Relaxed structures from a DFT study of Si substituting for Al at the metastable form of the coincidence interface of IrAl(110) with O-terminated α-quartz SiO2(0001)

They can include metastable forms and reference structures, such as a clean host or a free molecule. Learned potentials proposed many of the starting structures, and made any amorphous part.

A slab (Al62Ir63O72Si31), relaxed in r2SCAN with the first 38 atoms held:
228
Lattice="0 8.4671 0 -14.9678 0 0 0 0 36.99" pbc="T T F"
Si -12.256 1.557 15.006
Si -9.775 5.786 15.06
Si -14.774 5.717 15.226
Si -7.332 1.705 15.258
Si -2.222 1.683 15.301
Si -4.748 5.97 15.283
O -13.635 0.93 15.491
O -1.036 4.882 15.821
O -11.019 5.281 15.92
O -5.954 1.797 16.132
O -8.52 5.962 16.1
O -3.39 6.124 16.163
O -8.517 1.455 16.341
O -11.308 1.643 16.339
O -3.344 1.231 16.429
O -0.981 1.627 16.401
O -5.862 5.511 16.428
O -13.757 5.891 16.5
Al -14.227 0.885 17.113
Al -2.142 5.131 17.144
Al -4.931 0.855 17.307
Al -7.631 5.021 17.32
Al -10.831 0.613 17.726
Al -10.921 5.033 17.654
Al -1.972 0.691 17.846
Al -7.91 0.736 17.88
Al -13.835 4.81 17.919
Ir -12.252 2.88 18.032
Al -4.904 4.964 17.968
Ir -9.26 7.102 18.038
Ir -6.34 2.924 18.108
Ir -0.523 2.973 18.095
Ir -9.247 3.054 18.079
Ir -3.344 3.057 18.126
Ir -12.515 7.248 18.087
Ir -3.443 7.165 18.106
Ir -0.326 7.245 18.101
Ir -6.288 7.28 18.102
O -8.825 2.95 6.509
O -11.394 7.229 6.537
O -6.111 7.23 6.504
O -13.982 2.892 6.641
O -3.606 3.048 6.626
O -1.386 7.301 6.616
O -4.646 2.225 7.547
O -7.115 6.48 7.523
O -9.701 2.214 7.649
O -12.214 6.387 7.645
O -2.299 6.429 7.621
O -14.85 2.109 7.752
Si -8.729 3.461 8.04
Si -11.306 7.66 8.093
Si -6.17 7.694 8.051
Si -13.901 3.358 8.188
Si -3.755 3.423 8.191
Si -1.387 7.647 8.195
O -6.81 0.612 8.502
O -9.348 4.846 8.514
O -12.014 0.504 8.651
O -14.561 4.717 8.694
O -4.458 4.765 8.684
O -2.091 0.483 8.782
O -7.457 3.127 8.976
O -9.994 7.357 8.988
O -12.624 3.03 9.115
O -5.003 7.323 9.102
O -0.149 7.265 9.154
O -2.622 3.027 9.271
Si -6.963 1.736 9.641
Si -9.467 5.978 9.654
Si -12.072 1.656 9.775
Si -14.563 5.889 9.799
Si -4.51 5.94 9.781
Si -2.113 1.629 9.91
O -10.604 1.928 10.391
O -5.557 2.004 10.402
O -13.078 6.161 10.366
O -8.035 6.236 10.365
O -3.054 6.182 10.44
O -0.651 1.86 10.549
O -8.054 1.228 10.714
O -10.539 5.472 10.753
O -13.094 1.182 10.942
O -0.587 5.445 11.011
O -5.549 5.529 10.952
O -3.147 1.179 11.081
Si -9.486 1.392 11.43
Si -11.977 5.677 11.451
Si -7.044 5.704 11.532
Si -4.631 1.498 11.631
Si -2.055 5.718 11.626
Si -14.516 1.445 11.66
O -9.902 8.417 12.017
O -12.432 4.271 12.089
O -7.54 4.275 12.091
O -5.274 0.185 12.31
O -2.619 4.383 12.343
O -0.015 0.109 12.436
O -9.354 2.455 12.637
O -11.879 6.801 12.604
O -14.397 2.653 12.724
O -1.998 6.885 12.738
O -4.547 2.645 12.769
O -7.026 6.761 12.761
Si -10.858 7.892 13.215
Si -13.34 3.731 13.31
Si -8.477 3.651 13.254
Si -6.182 7.95 13.445
Si -3.587 3.738 13.457
Si -1.028 7.921 13.506
O -11.647 0.684 13.802
O -9.444 4.783 13.837
O -14.136 4.961 13.961
O -7.189 0.519 14.159
O -1.986 0.582 14.169
O -4.54 4.838 14.159
O -12.412 3.055 14.429
O -9.993 7.245 14.399
O -7.553 3.095 14.464
O -2.668 3.043 14.6
O -5.19 7.35 14.589
O -0.246 7.177 14.692
Ir -9.373 0.669 20.046
Al -13.835 2.768 19.975
Al -10.836 2.795 20.02
Ir -12.358 4.906 20.045
Al -10.863 7.021 19.957
Al -1.871 7.023 20.027
Ir -12.337 0.678 20.075
Ir -6.378 0.692 20.111
Ir -3.385 0.685 20.085
Ir -0.398 0.717 20.093
Al -7.859 2.806 20.063
Al -4.868 2.783 20.083
Al -1.898 2.816 20.116
Ir -9.375 4.923 20.073
Ir -6.381 4.92 20.093
Ir -3.37 4.94 20.134
Ir -0.376 4.911 20.076
Al -13.871 7.045 20.097
Al -7.859 7.015 20.054
Al -4.876 7.047 20.11
Al -13.84 0.693 22.131
Al -10.875 0.683 22.128
Al -7.877 0.685 22.142
Al -1.89 0.692 22.14
Al -13.862 4.912 22.117
Al -10.851 4.919 22.117
Al -7.89 4.921 22.142
Al -4.876 0.688 22.167
Ir -12.356 2.804 22.167
Ir -9.369 2.784 22.176
Ir -6.374 2.801 22.209
Ir -3.389 2.801 22.215
Ir -0.374 2.793 22.199
Al -4.881 4.923 22.151
Al -1.865 4.922 22.161
Ir -12.35 7.016 22.167
Ir -9.377 7.042 22.176
Ir -6.383 7.028 22.203
Ir -3.37 7.034 22.213
Ir -0.391 7.044 22.186
Ir -12.353 4.904 24.246
Ir -12.353 0.676 24.259
Ir -9.372 0.681 24.278
Ir -6.384 0.674 24.282
Ir -3.379 0.677 24.288
Ir -0.377 0.674 24.274
Al -13.85 2.793 24.303
Al -10.86 2.79 24.292
Al -7.87 2.796 24.286
Al -4.882 2.793 24.342
Al -1.877 2.793 24.297
Ir -9.374 4.912 24.26
Ir -6.381 4.916 24.279
Ir -3.378 4.907 24.277
Ir -0.374 4.912 24.27
Al -13.851 7.03 24.262
Al -10.866 7.036 24.288
Al -7.894 7.038 24.299
Al -4.876 7.033 24.293
Al -1.866 7.03 24.318
Ir -12.382 7.043 26.343
Al -13.853 0.694 26.397
Al -10.857 0.686 26.449
Al -7.874 0.678 26.439
Al -4.921 0.696 26.404
Al -1.849 0.671 26.388
Ir -12.337 2.776 26.36
Ir -9.33 2.802 26.374
Ir -6.406 2.804 26.408
Ir -3.355 2.788 26.413
Ir -0.402 2.811 26.393
Al -13.814 4.899 26.382
Al -10.884 4.915 26.375
Al -7.885 4.938 26.384
Al -4.87 4.909 26.378
Al -1.891 4.927 26.384
Ir -9.397 7.046 26.376
Ir -6.375 7.042 26.373
Ir -3.392 7.042 26.363
Ir -0.334 7.017 26.385
Ir -3.408 0.609 28.41
Ir -0.398 0.637 28.447
Ir -12.375 4.753 28.444
Ir -6.425 4.949 28.416
Ir -0.357 4.941 28.409
Ir -9.345 5.022 28.413
Ir -3.367 5.002 28.428
Ir -9.387 0.545 28.538
Ir -6.327 0.649 28.545
Ir -12.354 0.836 28.505
Al -1.831 7.032 28.547
Al -13.972 2.766 28.622
Al -10.692 2.856 28.585
Al -4.853 2.877 28.565
Al -11.06 6.942 28.572
Al -4.903 6.96 28.575
Al -7.836 7.064 28.619
Ir -1.898 2.784 28.849
Ir -13.748 7.093 28.802
Ir -7.948 2.71 28.856
Si -7.903 4.488 30.24
Al -10.898 0.646 30.414
Al -1.988 0.978 30.421
Al -1.89 4.609 30.369
Al -13.796 5.352 30.398
Al -4.814 0.639 30.496

A slab (Al62Ir63O72Si31), relaxed in r2SCAN with the first 38 atoms held:
228
Lattice="0 8.4671 0 -14.9678 0 0 0 0 36.99" pbc="T T F"
Si -12.256 1.557 15.006
Si -9.775 5.786 15.06
Si -14.774 5.717 15.226
Si -7.332 1.705 15.258
Si -2.222 1.683 15.301
Si -4.748 5.97 15.283
O -13.635 0.93 15.491
O -1.036 4.882 15.821
O -11.019 5.281 15.92
O -5.954 1.797 16.132
O -8.52 5.962 16.1
O -3.39 6.124 16.163
O -8.517 1.455 16.341
O -11.308 1.643 16.339
O -3.344 1.231 16.429
O -0.981 1.627 16.401
O -5.862 5.511 16.428
O -13.757 5.891 16.5
Al -14.227 0.885 17.113
Al -2.142 5.131 17.144
Al -4.931 0.855 17.307
Al -7.631 5.021 17.32
Al -10.831 0.613 17.726
Al -10.921 5.033 17.654
Al -1.972 0.691 17.846
Al -7.91 0.736 17.88
Al -13.835 4.81 17.919
Ir -12.252 2.88 18.032
Al -4.904 4.964 17.968
Ir -9.26 7.102 18.038
Ir -6.34 2.924 18.108
Ir -0.523 2.973 18.095
Ir -9.247 3.054 18.079
Ir -3.344 3.057 18.126
Ir -12.515 7.248 18.087
Ir -3.443 7.165 18.106
Ir -0.326 7.245 18.101
Ir -6.288 7.28 18.102
O -8.825 2.951 6.511
O -11.393 7.229 6.539
O -6.109 7.231 6.506
O -13.982 2.894 6.643
O -3.603 3.052 6.627
O -1.386 7.303 6.618
O -4.644 2.229 7.546
O -7.115 6.483 7.525
O -12.215 6.389 7.647
O -2.3 6.431 7.622
O -9.701 2.217 7.652
O -14.852 2.111 7.753
Si -8.729 3.464 8.042
Si -11.306 7.662 8.095
Si -6.169 7.696 8.052
Si -13.903 3.36 8.19
Si -3.753 3.427 8.192
Si -1.388 7.649 8.198
O -6.808 0.616 8.501
O -9.348 4.849 8.515
O -12.015 0.507 8.651
O -14.562 4.719 8.696
O -4.458 4.768 8.686
O -2.092 0.485 8.784
O -7.457 3.13 8.979
O -9.995 7.359 8.991
O -12.626 3.031 9.118
O -5.003 7.326 9.105
O -0.15 7.267 9.157
O -2.622 3.03 9.273
Si -6.963 1.738 9.642
Si -9.468 5.979 9.655
Si -12.073 1.657 9.777
Si -14.564 5.891 9.802
Si -4.51 5.943 9.783
Si -2.114 1.631 9.912
O -10.606 1.929 10.392
O -5.558 2.006 10.404
O -13.079 6.162 10.367
O -8.035 6.238 10.367
O -3.054 6.185 10.442
O -0.651 1.861 10.55
O -8.055 1.227 10.713
O -10.54 5.472 10.754
O -13.095 1.181 10.943
O -0.588 5.446 11.014
O -5.55 5.531 10.954
O -3.148 1.181 11.083
Si -9.486 1.392 11.431
Si -11.978 5.677 11.452
Si -7.045 5.705 11.533
Si -4.632 1.498 11.632
Si -2.056 5.717 11.628
Si -14.517 1.444 11.661
O -9.902 8.417 12.017
O -12.434 4.271 12.089
O -7.54 4.275 12.092
O -5.275 0.184 12.31
O -2.621 4.382 12.342
O -0.017 0.108 12.435
O -9.353 2.455 12.638
O -11.879 6.801 12.605
O -14.397 2.651 12.726
O -2 6.882 12.743
O -4.548 2.644 12.772
O -7.026 6.76 12.764
Si -10.858 7.892 13.215
Si -13.34 3.731 13.311
Si -8.477 3.651 13.254
Si -6.182 7.95 13.446
Si -3.588 3.737 13.457
Si -1.029 7.92 13.507
O -11.647 0.684 13.802
O -9.444 4.783 13.837
O -14.136 4.961 13.962
O -7.189 0.519 14.16
O -1.987 0.581 14.169
O -4.54 4.838 14.159
O -12.412 3.056 14.429
O -9.993 7.246 14.4
O -7.553 3.095 14.464
O -2.668 3.043 14.6
O -5.19 7.351 14.59
O -0.245 7.177 14.693
Ir -9.374 0.671 20.045
Al -13.835 2.769 19.976
Al -10.837 2.796 20.02
Ir -12.359 4.907 20.046
Al -10.864 7.022 19.957
Al -1.87 7.025 20.029
Ir -12.338 0.679 20.076
Ir -6.378 0.695 20.109
Ir -3.384 0.687 20.085
Ir -0.398 0.718 20.094
Al -7.859 2.808 20.062
Al -4.868 2.786 20.082
Al -1.897 2.818 20.117
Ir -9.377 4.924 20.071
Ir -6.38 4.922 20.091
Ir -3.369 4.942 20.134
Ir -0.376 4.913 20.078
Al -13.871 7.047 20.098
Al -7.86 7.017 20.053
Al -4.875 7.05 20.11
Al -13.84 0.694 22.134
Al -10.876 0.684 22.129
Al -7.878 0.687 22.139
Al -1.889 0.694 22.143
Al -13.861 4.914 22.12
Al -10.852 4.921 22.116
Al -7.889 4.925 22.137
Al -4.876 0.69 22.166
Ir -12.357 2.804 22.169
Ir -9.37 2.786 22.172
Ir -6.374 2.804 22.205
Ir -3.388 2.804 22.215
Ir -0.373 2.795 22.203
Al -4.881 4.927 22.15
Al -1.866 4.925 22.163
Ir -12.351 7.017 22.169
Ir -9.378 7.044 22.172
Ir -6.383 7.032 22.199
Ir -3.37 7.038 22.214
Ir -0.391 7.046 22.19
Ir -12.351 4.906 24.248
Ir -12.355 0.674 24.266
Ir -9.375 0.682 24.272
Ir -6.383 0.677 24.275
Ir -3.378 0.68 24.29
Ir -0.376 0.677 24.281
Al -13.848 2.795 24.307
Al -10.861 2.792 24.291
Al -7.871 2.799 24.276
Al -4.878 2.8 24.338
Al -1.88 2.798 24.299
Ir -9.371 4.916 24.253
Ir -6.383 4.922 24.273
Ir -3.379 4.914 24.281
Ir -0.375 4.916 24.273
Al -13.852 7.031 24.269
Al -10.866 7.038 24.289
Al -7.894 7.042 24.294
Al -4.879 7.037 24.293
Al -1.865 7.035 24.323
Al -13.848 0.697 26.412
Al -7.872 0.684 26.429
Al -4.925 0.703 26.402
Al -1.85 0.676 26.39
Ir -12.334 2.786 26.363
Ir -9.327 2.799 26.358
Ir -6.407 2.805 26.386
Ir -3.354 2.795 26.418
Ir -0.404 2.816 26.393
Al -13.823 4.896 26.38
Al -10.861 4.915 26.369
Al -7.886 4.937 26.388
Al -4.885 4.913 26.376
Al -1.891 4.929 26.392
Ir -12.385 7.037 26.357
Ir -6.38 7.05 26.37
Ir -3.394 7.049 26.366
Ir -0.339 7.016 26.398
Ir -9.395 7.056 26.371
Al -10.863 0.693 26.453
Ir -3.411 0.634 28.408
Ir -12.385 4.772 28.435
Ir -9.362 5.042 28.409
Ir -6.411 4.969 28.406
Ir -3.386 5.007 28.419
Ir -0.338 4.978 28.448
Ir -9.373 0.578 28.523
Ir -0.411 0.636 28.457
Ir -6.338 0.659 28.538
Ir -12.346 0.895 28.535
Al -14.003 2.777 28.62
Al -10.662 2.883 28.581
Al -4.898 2.88 28.555
Al -11.03 6.978 28.573
Al -4.909 6.987 28.573
Al -1.856 7.045 28.552
Al -7.843 7.069 28.637
Ir -7.925 2.767 28.839
Ir -1.886 2.81 28.849
Ir -13.694 7.148 28.814
Si -13.713 5.444 30.293
Al -10.851 0.693 30.419
Al -1.998 1.002 30.422
Al -7.898 4.571 30.356
Al -1.936 4.63 30.358
Al -4.825 0.66 30.49

A slab (Al62Ir63O72Si31), relaxed in r2SCAN with the first 38 atoms held:
228
Lattice="0 8.4671 0 -14.9678 0 0 0 0 36.99" pbc="T T F"
Si -12.256 1.557 15.006
Si -9.775 5.786 15.06
Si -14.774 5.717 15.226
Si -7.332 1.705 15.258
Si -2.222 1.683 15.301
Si -4.748 5.97 15.283
O -13.635 0.93 15.491
O -1.036 4.882 15.821
O -11.019 5.281 15.92
O -5.954 1.797 16.132
O -8.52 5.962 16.1
O -3.39 6.124 16.163
O -8.517 1.455 16.341
O -11.308 1.643 16.339
O -3.344 1.231 16.429
O -0.981 1.627 16.401
O -5.862 5.511 16.428
O -13.757 5.891 16.5
Al -14.227 0.885 17.113
Al -2.142 5.131 17.144
Al -4.931 0.855 17.307
Al -7.631 5.021 17.32
Al -10.831 0.613 17.726
Al -10.921 5.033 17.654
Al -1.972 0.691 17.846
Al -7.91 0.736 17.88
Al -13.835 4.81 17.919
Ir -12.252 2.88 18.032
Al -4.904 4.964 17.968
Ir -9.26 7.102 18.038
Ir -6.34 2.924 18.108
Ir -0.523 2.973 18.095
Ir -9.247 3.054 18.079
Ir -3.344 3.057 18.126
Ir -12.515 7.248 18.087
Ir -3.443 7.165 18.106
Ir -0.326 7.245 18.101
Ir -6.288 7.28 18.102
O -8.825 2.95 6.509
O -11.391 7.23 6.536
O -6.109 7.228 6.504
O -13.98 2.891 6.641
O -3.602 3.049 6.625
O -1.386 7.3 6.616
O -4.642 2.225 7.545
O -7.115 6.48 7.523
O -9.7 2.215 7.649
O -12.212 6.388 7.643
O -2.299 6.428 7.621
O -14.85 2.109 7.752
Si -8.729 3.461 8.04
Si -11.304 7.661 8.093
Si -6.168 7.694 8.05
Si -13.9 3.358 8.188
Si -3.752 3.424 8.19
Si -1.387 7.647 8.195
O -6.807 0.613 8.5
O -9.347 4.846 8.515
O -12.013 0.504 8.652
O -14.559 4.717 8.693
O -4.458 4.764 8.685
O -2.091 0.483 8.782
O -7.456 3.127 8.976
O -9.992 7.358 8.987
O -12.623 3.03 9.115
O -5.002 7.322 9.102
O -0.148 7.265 9.153
O -2.62 3.027 9.271
Si -6.962 1.736 9.639
Si -9.466 5.978 9.653
Si -12.071 1.657 9.775
Si -14.562 5.889 9.799
Si -4.509 5.94 9.781
Si -2.112 1.628 9.91
O -10.603 1.929 10.39
O -5.556 2.004 10.401
O -13.077 6.161 10.365
O -8.033 6.236 10.364
O -3.052 6.182 10.439
O -0.65 1.858 10.548
O -8.053 1.227 10.713
O -10.537 5.474 10.754
O -13.092 1.182 10.943
O -0.586 5.445 11.011
O -5.548 5.53 10.953
O -3.146 1.18 11.081
Si -9.484 1.392 11.43
Si -11.976 5.678 11.451
Si -7.043 5.705 11.532
Si -4.63 1.499 11.63
Si -2.053 5.718 11.626
Si -14.515 1.445 11.66
O -9.901 8.417 12.017
O -12.431 4.272 12.09
O -7.539 4.276 12.092
O -5.273 0.187 12.311
O -2.617 4.385 12.345
O -0.011 0.11 12.439
O -9.352 2.455 12.636
O -11.879 6.803 12.603
O -14.397 2.655 12.722
O -1.996 6.887 12.736
O -4.546 2.647 12.767
O -7.025 6.762 12.761
Si -10.857 7.893 13.214
Si -13.339 3.732 13.31
Si -8.476 3.652 13.254
Si -6.181 7.951 13.445
Si -3.586 3.738 13.457
Si -1.027 7.922 13.506
O -11.646 0.684 13.802
O -9.444 4.783 13.838
O -14.135 4.962 13.961
O -7.189 0.519 14.159
O -1.986 0.582 14.168
O -4.54 4.838 14.159
O -12.413 3.055 14.429
O -9.993 7.245 14.399
O -7.552 3.095 14.464
O -2.669 3.043 14.6
O -5.19 7.351 14.59
O -0.246 7.177 14.693
Ir -9.374 0.669 20.045
Al -13.836 2.767 19.976
Al -10.837 2.795 20.02
Ir -12.359 4.906 20.046
Al -10.863 7.02 19.957
Al -1.87 7.023 20.028
Ir -12.337 0.677 20.075
Ir -6.377 0.693 20.109
Ir -3.384 0.685 20.086
Ir -0.398 0.716 20.094
Al -7.859 2.806 20.062
Al -4.867 2.783 20.082
Al -1.897 2.816 20.117
Ir -9.376 4.922 20.072
Ir -6.381 4.92 20.092
Ir -3.369 4.94 20.134
Ir -0.375 4.912 20.078
Al -13.871 7.045 20.097
Al -7.86 7.015 20.053
Al -4.876 7.047 20.11
Al -13.84 0.693 22.133
Al -10.875 0.682 22.129
Al -7.876 0.683 22.14
Al -1.889 0.692 22.142
Al -13.861 4.911 22.12
Al -10.852 4.918 22.118
Al -7.891 4.921 22.139
Al -4.876 0.687 22.167
Ir -12.356 2.803 22.168
Ir -9.37 2.783 22.173
Ir -6.374 2.8 22.206
Ir -3.388 2.801 22.216
Ir -0.374 2.793 22.203
Al -4.881 4.922 22.15
Al -1.865 4.921 22.163
Ir -12.35 7.015 22.168
Ir -9.378 7.04 22.174
Ir -6.383 7.028 22.2
Ir -3.37 7.034 22.214
Ir -0.391 7.044 22.188
Ir -12.354 0.675 24.262
Ir -9.372 0.676 24.273
Ir -6.383 0.671 24.279
Ir -3.377 0.678 24.29
Ir -0.378 0.676 24.278
Al -13.851 2.792 24.31
Al -10.861 2.788 24.291
Al -7.871 2.793 24.279
Al -4.877 2.793 24.341
Al -1.878 2.794 24.304
Ir -12.352 4.902 24.251
Ir -9.373 4.91 24.258
Ir -6.384 4.914 24.274
Ir -3.379 4.907 24.279
Ir -0.373 4.911 24.273
Al -13.85 7.029 24.263
Al -10.864 7.034 24.289
Al -7.894 7.035 24.296
Al -4.879 7.032 24.292
Al -1.866 7.031 24.318
Ir -12.381 7.046 26.346
Al -13.856 0.695 26.405
Al -10.855 0.684 26.448
Al -7.872 0.676 26.435
Al -4.923 0.694 26.403
Al -1.848 0.675 26.392
Ir -12.337 2.774 26.367
Ir -9.331 2.791 26.36
Ir -6.406 2.796 26.392
Ir -3.353 2.795 26.426
Ir -0.399 2.817 26.407
Al -13.813 4.903 26.384
Al -10.871 4.913 26.381
Al -7.886 4.928 26.391
Al -4.887 4.908 26.371
Al -1.885 4.932 26.38
Ir -9.392 7.045 26.375
Ir -6.381 7.04 26.372
Ir -3.395 7.04 26.358
Ir -0.332 7.019 26.386
Ir -3.411 0.599 28.406
Ir -12.372 4.76 28.436
Ir -6.4 4.948 28.406
Ir -0.378 4.926 28.438
Ir -9.358 5.021 28.412
Ir -3.35 5.005 28.421
Ir -9.374 0.559 28.528
Ir -6.331 0.644 28.542
Ir -0.405 0.654 28.461
Ir -12.354 0.82 28.507
Al -1.818 7.04 28.537
Al -13.954 2.764 28.624
Al -10.681 2.852 28.581
Al -4.886 2.867 28.564
Al -11.047 6.952 28.571
Al -4.905 6.963 28.566
Al -7.841 7.052 28.636
Ir -7.929 2.747 28.833
Ir -13.76 7.079 28.798
Ir -1.936 2.768 28.902
Si -1.945 4.587 30.296
Al -10.878 0.656 30.404
Al -2.014 0.915 30.437
Al -7.887 4.552 30.354
Al -13.771 5.351 30.395
Al -4.819 0.619 30.497

A slab (Al62Ir63O72Si31), relaxed in r2SCAN with the first 38 atoms held:
228
Lattice="0 8.4671 0 -14.9678 0 0 0 0 36.99" pbc="T T F"
Si -12.256 1.557 15.006
Si -9.775 5.786 15.06
Si -14.774 5.717 15.226
Si -7.332 1.705 15.258
Si -2.222 1.683 15.301
Si -4.748 5.97 15.283
O -13.635 0.93 15.491
O -1.036 4.882 15.821
O -11.019 5.281 15.92
O -5.954 1.797 16.132
O -8.52 5.962 16.1
O -3.39 6.124 16.163
O -8.517 1.455 16.341
O -11.308 1.643 16.339
O -3.344 1.231 16.429
O -0.981 1.627 16.401
O -5.862 5.511 16.428
O -13.757 5.891 16.5
Al -14.227 0.885 17.113
Al -2.142 5.131 17.144
Al -4.931 0.855 17.307
Al -7.631 5.021 17.32
Al -10.831 0.613 17.726
Al -10.921 5.033 17.654
Al -1.972 0.691 17.846
Al -7.91 0.736 17.88
Al -13.835 4.81 17.919
Ir -12.252 2.88 18.032
Al -4.904 4.964 17.968
Ir -9.26 7.102 18.038
Ir -6.34 2.924 18.108
Ir -0.523 2.973 18.095
Ir -9.247 3.054 18.079
Ir -3.344 3.057 18.126
Ir -12.515 7.248 18.087
Ir -3.443 7.165 18.106
Ir -0.326 7.245 18.101
Ir -6.288 7.28 18.102
O -8.825 2.951 6.51
O -11.393 7.23 6.537
O -6.11 7.23 6.505
O -13.981 2.893 6.642
O -3.603 3.051 6.626
O -1.386 7.301 6.617
O -4.644 2.227 7.546
O -7.115 6.481 7.524
O -12.214 6.389 7.645
O -2.3 6.429 7.622
O -9.701 2.216 7.65
O -14.851 2.11 7.752
Si -8.729 3.462 8.041
Si -11.305 7.661 8.094
Si -6.169 7.695 8.051
Si -13.901 3.359 8.189
Si -3.754 3.425 8.191
Si -1.388 7.648 8.196
O -6.808 0.614 8.501
O -9.348 4.848 8.515
O -12.014 0.506 8.651
O -14.561 4.718 8.694
O -4.458 4.766 8.685
O -2.092 0.484 8.782
O -7.457 3.128 8.977
O -9.994 7.358 8.989
O -12.625 3.03 9.116
O -5.003 7.324 9.103
O -0.149 7.266 9.155
O -2.622 3.028 9.272
Si -6.963 1.737 9.64
Si -9.467 5.979 9.654
Si -12.072 1.657 9.775
Si -14.564 5.89 9.8
Si -4.51 5.942 9.781
Si -2.113 1.629 9.911
O -10.604 1.929 10.391
O -5.557 2.005 10.402
O -13.078 6.162 10.366
O -8.035 6.237 10.366
O -3.053 6.183 10.441
O -0.651 1.859 10.549
O -8.054 1.227 10.713
O -10.539 5.473 10.754
O -13.094 1.182 10.943
O -0.587 5.446 11.012
O -5.549 5.531 10.953
O -3.147 1.18 11.081
Si -9.485 1.392 11.43
Si -11.977 5.677 11.452
Si -7.044 5.705 11.532
Si -4.631 1.499 11.631
Si -2.055 5.718 11.627
Si -14.516 1.445 11.66
O -9.902 8.417 12.017
O -12.432 4.271 12.089
O -7.54 4.275 12.092
O -5.274 0.186 12.31
O -2.619 4.383 12.343
O -0.014 0.109 12.437
O -9.353 2.455 12.637
O -11.879 6.802 12.604
O -14.397 2.653 12.724
O -1.998 6.885 12.739
O -4.547 2.646 12.769
O -7.026 6.761 12.762
Si -10.858 7.892 13.215
Si -13.34 3.731 13.31
Si -8.476 3.652 13.254
Si -6.182 7.95 13.445
Si -3.587 3.738 13.457
Si -1.028 7.921 13.506
O -11.646 0.684 13.802
O -9.444 4.783 13.838
O -14.136 4.961 13.961
O -7.189 0.518 14.16
O -1.986 0.582 14.169
O -4.54 4.838 14.159
O -12.412 3.055 14.429
O -9.993 7.245 14.399
O -7.553 3.095 14.464
O -2.668 3.043 14.6
O -5.19 7.35 14.59
O -0.246 7.177 14.693
Ir -9.374 0.669 20.043
Al -13.836 2.767 19.976
Al -10.838 2.794 20.019
Ir -12.361 4.905 20.046
Al -10.865 7.02 19.955
Al -1.87 7.022 20.028
Ir -12.34 0.677 20.075
Ir -6.377 0.693 20.11
Ir -3.383 0.684 20.087
Ir -0.399 0.716 20.096
Al -7.859 2.806 20.062
Al -4.866 2.783 20.082
Al -1.897 2.816 20.118
Ir -9.377 4.922 20.071
Ir -6.38 4.919 20.093
Ir -3.368 4.939 20.135
Ir -0.376 4.91 20.08
Al -13.872 7.044 20.097
Al -7.859 7.014 20.052
Al -4.874 7.047 20.109
Al -13.841 0.692 22.136
Al -10.88 0.682 22.125
Al -7.878 0.683 22.137
Al -1.887 0.691 22.145
Al -13.862 4.911 22.123
Al -10.855 4.917 22.114
Al -7.891 4.921 22.138
Al -4.873 0.686 22.165
Ir -12.359 2.803 22.168
Ir -9.371 2.783 22.171
Ir -6.373 2.8 22.209
Ir -3.388 2.799 22.219
Ir -0.374 2.791 22.206
Al -4.879 4.922 22.151
Al -1.865 4.92 22.167
Ir -12.353 7.014 22.167
Ir -9.379 7.042 22.167
Ir -6.382 7.027 22.199
Ir -3.368 7.033 22.214
Ir -0.391 7.043 22.19
Ir -12.353 0.674 24.263
Ir -9.377 0.677 24.265
Ir -6.382 0.667 24.278
Ir -3.38 0.675 24.293
Ir -0.377 0.673 24.284
Al -13.848 2.79 24.313
Al -10.867 2.789 24.286
Al -7.872 2.795 24.271
Al -4.881 2.793 24.343
Al -1.878 2.792 24.305
Ir -12.352 4.902 24.253
Ir -9.378 4.913 24.25
Ir -6.38 4.918 24.279
Ir -3.38 4.906 24.285
Ir -0.374 4.91 24.278
Al -13.852 7.028 24.266
Al -10.87 7.034 24.28
Al -7.897 7.034 24.282
Al -4.872 7.03 24.286
Al -1.866 7.029 24.323
Ir -9.336 2.8 26.349
Ir -12.374 7.043 26.342
Al -13.841 0.691 26.418
Al -7.882 0.7 26.401
Al -4.929 0.695 26.407
Al -1.856 0.67 26.396
Ir -12.327 2.772 26.369
Ir -6.412 2.797 26.4
Ir -3.363 2.787 26.42
Ir -0.401 2.807 26.402
Al -13.808 4.897 26.389
Al -10.869 4.916 26.398
Al -7.894 4.907 26.368
Al -4.887 4.904 26.397
Al -1.892 4.924 26.392
Ir -9.382 7.046 26.358
Ir -6.394 7.039 26.377
Ir -3.402 7.041 26.367
Ir -0.335 7.017 26.39
Al -10.841 0.681 26.465
Ir -3.432 0.622 28.419
Ir -0.353 4.944 28.418
Ir -6.462 4.99 28.419
Ir -3.374 4.993 28.432
Ir -9.322 5.115 28.425
Ir -6.382 0.597 28.536
Ir -0.405 0.631 28.455
Ir -12.3 0.852 28.53
Ir -12.37 4.739 28.451
Si -7.801 7.042 28.472
Al -1.842 7.031 28.548
Ir -9.306 0.429 28.552
Al -13.974 2.758 28.625
Al -10.632 2.875 28.589
Al -4.904 2.879 28.555
Al -11.125 6.95 28.608
Al -4.884 6.96 28.585
Ir -1.895 2.785 28.848
Ir -13.745 7.102 28.803
Ir -8.006 2.721 28.855
Al -10.818 0.692 30.426
Al -1.997 0.985 30.424
Al -7.918 4.485 30.39
Al -1.892 4.607 30.371
Al -13.782 5.366 30.4
Al -4.851 0.657 30.492
